Relaxed structures: Cu(111) on LiGaO2(010) (β-NaFeO2 structure)

The metal film is strained to fit the substrate, and the learned potential PET-MAD placed it. DFT then relaxed the substrate's upper half and the film's two nearest planes, with the rest of the film rigid.

The substrate's slab alone (16 Ga, 16 Li and 32 O atoms), relaxed in r2SCAN+rVV10:
64
Lattice="4.9863 0 0 0 10.746 0 0 0 30.5116" pbc="T T F"
O 0.648 4.988 5.5
O 0.648 10.361 5.5
Li 2.472 4.929 5.558
Li 2.472 10.302 5.558
O 3.184 3.109 5.654
O 3.184 8.482 5.654
Ga 4.931 3.453 5.855
Ga 4.931 8.826 5.855
Li 0.06 0.525 7.061
Ga 2.525 2.236 7.131
O 0.677 2.325 7.083
Li 0.06 5.898 7.061
Ga 2.525 7.609 7.131
O 0.677 7.698 7.083
O 3.082 0.49 7.204
O 3.082 5.863 7.204
O 3.079 3.174 8.642
O 3.079 8.547 8.642
Ga 2.52 4.931 8.702
Ga 2.52 10.304 8.702
Li 0.051 3.132 8.771
O 0.669 5.002 8.779
Li 0.051 8.505 8.771
O 0.669 10.375 8.779
O 3.165 0.38 10.229
O 3.165 5.753 10.229
Ga 0.029 0.447 10.305
Li 2.543 2.248 10.294
Ga 0.029 5.82 10.305
Li 2.543 7.621 10.294
O 0.58 2.203 10.372
O 0.58 7.576 10.372
O 0.58 4.89 11.807
O 0.58 10.263 11.807
Ga 0.029 3.134 11.875
Li 2.543 4.934 11.886
Ga 0.029 8.507 11.875
Li 2.543 10.307 11.886
O 3.165 3.066 11.95
O 3.165 8.439 11.95
Li 0.052 0.445 13.408
O 0.668 2.315 13.4
Li 0.052 5.818 13.408
O 0.668 7.688 13.4
O 3.078 0.487 13.537
Ga 2.52 2.244 13.478
O 3.078 5.86 13.537
Ga 2.52 7.617 13.478
O 3.081 3.176 14.975
Ga 2.526 4.923 15.047
O 3.081 8.549 14.975
Ga 2.526 10.296 15.047
Li 0.06 3.211 15.118
O 0.677 5.012 15.095
Li 0.06 8.584 15.118
O 0.677 10.385 15.095
Ga 4.931 0.766 16.323
Ga 4.931 6.139 16.323
O 3.183 0.422 16.523
O 3.183 5.795 16.523
Li 2.471 2.242 16.62
Li 2.471 7.615 16.62
O 0.647 2.301 16.679
O 0.647 7.674 16.679

The strained film alone (40 Cu atoms), relaxed in r2SCAN+rVV10:
40
Lattice="4.9863 0 0 0 10.746 0 0 0 30.5116" pbc="T T F"
Cu 0.898 0.474 18.847
Cu 3.391 0.474 18.847
Cu 1.895 2.623 18.847
Cu 4.388 2.623 18.847
Cu 0.399 4.772 18.847
Cu 2.892 4.772 18.847
Cu 1.396 6.921 18.847
Cu 3.89 6.921 18.847
Cu 2.394 9.071 18.847
Cu 4.887 9.071 18.847
Cu 2.192 1.208 20.904
Cu 4.685 1.208 20.904
Cu 0.696 3.357 20.904
Cu 3.189 3.357 20.904
Cu 1.694 5.507 20.904
Cu 4.187 5.507 20.904
Cu 0.198 7.656 20.904
Cu 2.691 7.656 20.904
Cu 1.195 9.805 20.904
Cu 3.688 9.805 20.904
Cu 0.983 1.943 22.971
Cu 3.476 1.943 22.971
Cu 1.981 4.092 22.971
Cu 4.474 4.092 22.971
Cu 0.485 6.242 22.971
Cu 2.978 6.242 22.971
Cu 1.482 8.391 22.971
Cu 3.975 8.391 22.971
Cu 2.479 10.54 22.971
Cu 4.972 10.54 22.971
Cu 1.15 0.51 25.027
Cu 3.643 0.51 25.027
Cu 2.147 2.66 25.027
Cu 4.64 2.66 25.027
Cu 0.651 4.809 25.027
Cu 3.144 4.809 25.027
Cu 1.648 6.958 25.027
Cu 4.141 6.958 25.027
Cu 0.152 9.107 25.027
Cu 2.645 9.107 25.027
